Relaxed structures: Fm-3m ScSb(100) on I4/mmm Sr2TiO4(001)

4 cells of ScSb(100) on 5 of Sr2TiO4(001), with [01-1] along [2-10]; the film is strained by +4.5% and +4.5% in the plane and −1.6% along its normal. The learned potential PET-MAD placed the film on the substrate, for up to three pairs of terminations. DFT then relaxed up to 6 Å on each side of the interface, with the rest of the substrate held and the rest of the film rigid, and the same atoms of each slab alone.

The interface (60 O, 16 Sb, 16 Sc, 30 Sr and 15 Ti atoms), relaxed in r2SCAN+rVV10:
137
Lattice="3.8813 7.7626 0 -7.7626 3.8813 0 0 0 43.2" pbc="T T F"
O -3.888 3.88 7.31
O -0.007 3.88 7.31
O -3.888 7.762 7.31
O -0.007 7.762 7.31
O 3.874 7.762 7.31
Sr -1.936 1.946 7.476
Sr -5.817 5.828 7.476
Sr -1.936 5.828 7.476
Sr 1.946 5.828 7.476
Sr -1.936 9.709 7.476
Ti 0.002 0.004 9.249
Ti -3.879 3.885 9.249
Ti 0.002 3.885 9.249
Ti -3.879 7.767 9.249
Ti 0.002 7.767 9.249
O -3.884 1.941 9.261
O -0.003 1.942 9.261
O -5.825 3.882 9.263
O -1.944 3.882 9.263
O 1.937 3.883 9.263
O -3.884 5.823 9.261
O -0.003 5.823 9.261
O -1.944 7.764 9.263
O 1.937 7.764 9.263
O -3.884 9.704 9.261
Sr -1.939 1.944 11.108
Sr -5.82 5.825 11.108
Sr -1.939 5.825 11.108
Sr 1.942 5.825 11.108
Sr -1.939 9.706 11.108
O -3.886 3.882 11.263
O -0.005 3.882 11.263
O -3.886 7.764 11.263
O -0.005 7.763 11.263
O 3.876 7.763 11.263
O -1.941 1.941 13.576
O -5.822 5.822 13.576
O -1.941 5.822 13.576
O 1.941 5.822 13.576
O -1.941 9.703 13.576
Sr 0 0 13.734
Sr -3.881 3.881 13.734
Sr 0 3.881 13.734
Sr -3.881 7.763 13.734
Sr 0 7.763 13.734
O -3.881 1.941 15.565
Ti -1.941 1.941 15.565
O 0 1.941 15.565
O -5.822 3.881 15.565
O -1.941 3.881 15.565
O 1.941 3.881 15.565
Ti -5.822 5.822 15.565
O -3.881 5.822 15.565
Ti -1.941 5.822 15.565
O 0 5.822 15.565
Ti 1.941 5.822 15.565
O -1.941 7.763 15.565
O 1.941 7.763 15.565
O -3.881 9.703 15.565
Ti -1.941 9.703 15.565
Sr 0 0 17.396
Sr -3.881 3.881 17.396
Sr 0 3.881 17.396
Sr -3.881 7.763 17.396
Sr 0 7.763 17.396
O -1.941 1.941 17.555
O -5.822 5.822 17.555
O -1.941 5.822 17.555
O 1.941 5.822 17.555
O -1.941 9.703 17.555
O -7.702 3.882 19.83
O -3.848 3.88 19.846
O -0.046 3.868 19.853
O -3.869 7.689 19.889
O -0.03 7.849 19.85
Sr -1.884 1.898 20.009
Sr 1.936 5.801 20.043
Sr -5.879 5.91 20.031
Sr -1.876 5.885 20.025
Sr -2.004 9.627 20.029
Ti -3.89 3.892 21.645
Ti 0.001 0.003 21.846
O -0.008 1.949 21.817
O -0.003 5.817 21.801
O 1.944 7.78 21.767
O -3.884 9.695 21.84
O -5.781 3.883 21.903
Ti -0.012 3.89 21.933
O -5.814 7.765 21.906
O -1.926 7.753 21.864
Ti 0.006 7.765 21.907
O -3.891 2.01 22.049
O -2.014 3.883 22.001
O -3.886 5.766 22.025
Ti -3.864 7.758 21.961
O -0.076 0.038 23.719
Sr -1.923 1.821 23.711
Sr 2.014 5.813 23.75
O -0.024 3.86 23.784
Sr -5.906 5.845 23.772
Sr -1.854 5.883 23.754
O 0.104 7.62 23.758
O -3.76 7.849 23.845
Sr -1.993 9.817 23.807
O -4.569 4.021 24.821
Sc -4.593 4.071 26.675
Sb -5.793 7.112 27.014
Sb 0.142 8.935 26.976
Sb -3.857 10.899 26.967
Sb -1.759 5.151 27.05
Sc -2.955 8.018 27.215
Sc -0.829 2.198 27.346
Sc 1.045 6.127 27.384
Sb -4.763 4.146 29.977
Sc -1.906 5.128 29.977
Sc -5.715 7.004 29.966
Sb -2.827 8.033 30.03
Sc 0.065 9.053 29.952
Sc -3.741 10.936 29.955
Sb -0.882 2.203 30.093
Sb 1.057 6.092 30.131
Sb -1.856 5.119 32.88
Sb -5.738 7.06 32.88
Sb 0.084 9.001 32.88
Sb -3.797 10.941 32.88
Sc -0.88 2.208 32.957
Sc -4.762 4.149 32.957
Sc 1.06 6.09 32.957
Sc -2.821 8.03 32.957
Sc -1.856 5.123 35.671
Sc -5.737 7.064 35.671
Sc 0.085 9.004 35.671
Sc -3.797 10.945 35.671
Sb -0.883 2.21 35.921
Sb -4.764 4.151 35.921
Sb 1.057 6.091 35.921
Sb -2.824 8.032 35.921

The strained slab of Fm-3m ScSb(100) alone (16 Sb and 16 Sc atoms), relaxed in r2SCAN+rVV10:
32
Lattice="3.8813 7.7626 0 -7.7626 3.8813 0 0 0 22.4" pbc="T T F"
Sb -1.852 5.123 6.749
Sb -5.734 7.065 6.749
Sb 0.088 9.005 6.749
Sb -3.793 10.946 6.749
Sc -0.885 2.214 6.992
Sc -4.763 4.154 6.992
Sc 1.059 6.094 6.992
Sc -2.824 8.036 6.992
Sc -1.851 5.12 9.698
Sc -5.732 7.062 9.698
Sc 0.09 9.003 9.698
Sc -3.792 10.942 9.698
Sb -0.881 2.21 9.803
Sb -4.763 4.151 9.803
Sb 1.059 6.091 9.803
Sb -2.822 8.032 9.803
Sb -1.852 5.117 12.618
Sb -5.733 7.058 12.618
Sb 0.089 8.998 12.618
Sb -3.792 10.939 12.618
Sc -0.876 2.206 12.695
Sc -4.757 4.147 12.695
Sc 1.065 6.087 12.695
Sc -2.816 8.028 12.695
Sc -1.851 5.121 15.409
Sc -5.733 7.061 15.409
Sc 0.089 9.002 15.409
Sc -3.792 10.943 15.409
Sb -0.878 2.208 15.659
Sb -4.76 4.149 15.659
Sb 1.062 6.089 15.659
Sb -2.819 8.03 15.659
